Relaxed structures from a DFT study of a regular O atom near the interface of Al2O3 on cation-terminated In0.5Ga0.5As(001)

They can include metastable forms and reference structures, such as a clean host or a free molecule. Learned potentials proposed many of the starting structures, and made any amorphous part.

A reaction's end (Al58As48Ga28H3In28O98, charge +1), relaxed in HSE06:
263
Lattice="11.849 0 0 0 11.7451 0 0.4268 0.5867 31.418" pbc="T T T"
H 9.811 1.003 0.042
In 6.515 5.729 0.038
In 0.653 0.171 0.054
O 7.976 10.696 0.108
Ga 8.871 3.196 0.205
In 11.399 6.692 0.281
In 6.153 0.091 0.433
Ga 3.074 3.272 0.416
Ga 2.971 9.152 0.914
Ga 9.028 9.348 0.855
As 10.285 4.712 1.615
As 4.535 4.829 1.655
As 1.762 1.726 1.849
As 7.578 1.804 1.776
As 7.592 7.526 1.75
As 1.542 7.484 1.853
As 10.626 10.845 1.881
As 4.485 10.641 2.017
In 0.074 3.236 3.127
In 5.97 3.31 3.227
Ga 3.104 6.118 3.244
Ga 8.944 6.105 3.243
Ga 9.064 0.371 3.27
In 6.05 8.983 3.316
In 0.12 9.157 3.347
Ga 3.048 0.356 3.415
As 10.356 1.863 4.731
As 1.704 4.645 4.654
As 7.603 4.683 4.74
As 10.342 7.603 4.685
As 7.672 10.557 4.657
As 4.481 1.806 4.768
As 4.376 7.62 4.752
As 1.727 10.571 4.818
In 0.13 6.154 6.14
In 6.077 0.266 6.17
In 11.931 0.334 6.189
Ga 3.058 3.23 6.197
Ga 8.983 3.258 6.223
In 6.016 6.166 6.201
Ga 8.995 9.089 6.163
Ga 3.071 9.104 6.259
As 10.378 4.714 7.646
As 7.615 7.653 7.643
As 10.351 10.566 7.625
As 1.693 1.774 7.661
As 7.633 1.755 7.659
As 4.423 4.692 7.653
As 1.686 7.62 7.659
As 4.464 10.577 7.663
Ga 3.07 0.296 9.11
Ga 8.998 0.278 9.116
In 6.025 3.226 9.12
In 11.944 3.232 9.139
Ga 3.063 6.156 9.112
Ga 8.999 6.181 9.094
In 6.026 9.099 9.146
In 11.927 9.098 9.11
As 10.363 1.736 10.591
As 4.43 1.761 10.578
As 1.681 4.726 10.58
As 7.633 4.718 10.559
As 4.439 7.592 10.584
As 10.36 7.613 10.588
As 1.675 10.575 10.555
As 7.632 10.563 10.587
In 6.063 0.323 12.039
Ga 3.048 3.248 12.006
Ga 9 3.248 12.017
Ga 3.018 9.06 11.977
Ga 8.975 9.062 12.04
In 11.952 0.272 12.084
In 6.061 6.161 12.084
In 11.954 6.168 12.096
As 4.413 10.525 13.359
As 1.668 1.838 13.488
As 7.637 1.833 13.496
As 4.431 4.673 13.491
As 10.373 4.663 13.543
As 10.33 10.506 13.502
As 7.661 7.608 13.581
As 1.677 7.668 13.557
Ga 3.088 0.289 14.75
Ga 8.999 0.309 14.889
Ga 3.066 6.139 14.933
In 5.993 9.155 14.895
In 5.979 3.213 15.009
In 11.941 3.241 15.095
Ga 9.03 6.084 15.061
In 11.817 9.015 15.065
As 1.619 10.716 16.205
As 4.515 1.491 16.331
As 7.469 10.773 16.304
As 4.512 7.577 16.376
As 10.378 1.614 16.48
As 7.653 4.561 16.519
As 1.774 4.726 16.483
As 10.397 7.452 16.671
Ga 2.907 9.062 17.405
Ga 8.762 9.111 17.49
Ga 3.077 2.926 17.623
In 6.424 6.453 17.787
In 0.429 0.515 17.979
Ga 8.88 2.839 17.995
O 1.534 8.014 18.149
In 6.102 0.403 18.261
In 0.502 6.202 18.291
O 7.384 8.166 18.384
O 1.627 2.137 18.574
O 7.858 1.509 18.913
O 4.347 3.348 18.938
H 9.646 3.721 19.022
O 2.836 10.028 19.081
O 8.765 10.158 19.111
O 3.381 6.03 19.511
O 4.369 0.712 19.586
Al 1.375 8.998 19.581
Al 7.235 9.302 19.747
O 5.749 10.262 19.666
O 0.731 4.629 19.752
Al 4.591 4.852 19.782
O 6.083 5.838 19.778
O 11.528 9.344 19.84
O 11.674 11.764 19.9
Al 1.174 2.968 20.06
Al 10.213 10.635 20.104
Al 4.066 10.8 20.128
O 11.813 6.965 20.455
Al 4.402 2.263 20.55
Al 8.053 1.488 20.727
O 11.502 2.497 20.832
O 6.307 2.222 20.886
O 2.294 8.335 20.94
Al 3.115 6.824 20.99
O 9.614 0.492 21.087
O 2.629 2.942 21.069
Al 0.48 5.521 21.231
O 7.217 8.216 21.188
Al 6.228 6.716 21.343
Al 11.035 8.343 21.325
O 4.78 4.038 21.369
O 9.618 9.547 21.402
O 8.605 3.103 21.49
Al 11.469 0.816 21.568
O 3.212 10.642 21.784
Al 10.331 3.282 21.943
Al 6.748 3.704 21.888
O 7.391 11.95 21.901
O 2.145 5.67 21.987
O 4.579 6.921 21.972
O 4.339 1.222 22.15
O 10.984 4.915 22.221
O 1.272 0.94 22.364
Al 3.105 4.088 22.412
O 6.962 5.449 22.351
O 9.918 7.392 22.454
Al 8.522 8.556 22.479
O 0.364 9.037 22.516
Al 2.181 9.266 22.455
Al 6.023 1.116 22.561
Al 9.031 11.49 22.771
Al 2.903 12.139 22.776
O 10.915 11.442 22.985
O 11.04 2.381 23.294
O 6.555 2.714 23.336
Al 10.288 6.026 23.47
O 1.642 3.747 23.575
O 2.928 8.113 23.602
O 4.179 4.75 23.702
O 8.584 9.968 23.651
Al 1.044 2.073 23.761
Al 3.855 6.569 23.765
O 7.652 7.686 23.832
Al 11.82 10.21 23.798
O 8.904 1.159 23.921
Al 7.286 5.991 24.045
O 1.795 10.314 24.062
O 6.216 0.478 24.33
O 2.822 1.276 24.335
O 8.97 5.183 24.26
O 11.752 6.36 24.434
Al 7.399 1.777 24.533
Al 1.198 5.118 24.656
O 5.317 6.825 24.71
Al 10.341 1.719 24.911
Al 8.213 8.942 25.078
Al 2.404 8.954 25.063
O 12.125 1.48 25.235
Al 5.062 4.612 25.233
O 6.81 4.782 25.25
O 2.625 5.993 25.187
O 11.029 9.555 25.229
O 6.385 9.545 25.369
O 9.494 7.568 25.586
Al 8.562 4.149 25.735
Al 11.399 7.75 25.705
Al 3.724 1.422 25.844
Al 6.129 11.234 25.782
O 10.279 3.39 25.863
Al 5.41 8.173 25.862
O 7.882 2.51 25.999
O 4.581 3.019 25.998
O 1.095 4.315 26.249
O 1.244 8.311 26.198
O 3.731 8.751 26.191
O 9.791 0.519 26.26
O 4.625 11.78 26.491
O 8.604 9.714 26.678
Al 10.294 10.515 26.681
Al 0.746 1.034 26.822
Al 2.627 5.211 26.895
O 4.507 5.348 26.867
O 2.427 1.398 27.113
Al 11.527 3.679 27.114
O 11.133 6.495 27.064
Al 9.368 6.641 27.074
O 6.548 7.501 27.092
O 12.106 11.168 27.07
O 6.999 12.027 27.159
Al 8.482 1.301 27.337
O 8.657 5.06 27.287
Al 2.612 8.108 27.563
Al 4.775 3.62 27.76
O 11.598 2.068 27.895
O 1.923 6.486 27.944
Al 7.63 8.87 28.01
Al 5.571 6.33 28.106
O 3.013 3.943 28.227
O 10.825 9.453 28.208
Al 5.529 11.939 28.315
O 4.859 1.998 28.443
O 4.168 7.572 28.389
O 6.035 9.767 28.432
O 8.633 2.663 28.511
O 6.163 4.594 28.486
Al 12.128 6.212 28.459
O 8.855 7.494 28.461
Al 12.232 10.382 28.607
Al 3.184 1.503 28.726
Al 7.91 4.21 28.725
O 12.072 4.455 28.723
O 1.945 9.465 28.701
O 9.309 12.035 28.761
O 3.828 11.633 29.088
Al 10.675 1.286 29.207
Al 9.977 8.491 29.449
Al 5.215 8.557 29.407
Al 1.758 3.82 29.509
O 8.421 9.529 29.509
O 6.192 7.112 29.723
O 11.413 7.165 29.688
O 11.883 11.756 29.733
Al 3.038 10.306 29.803
Al 8.147 11.202 29.78
O 6.583 12.042 29.814
O 1.972 2.075 29.855
O 8.221 4.765 30.447
O 4.197 9.259 30.632
O 10.42 2.257 30.777
O 2.148 4.7 30.927
H 4.549 2.989 31.019
O 10.469 8.864 31.153
O 2.217 10.77 31.267
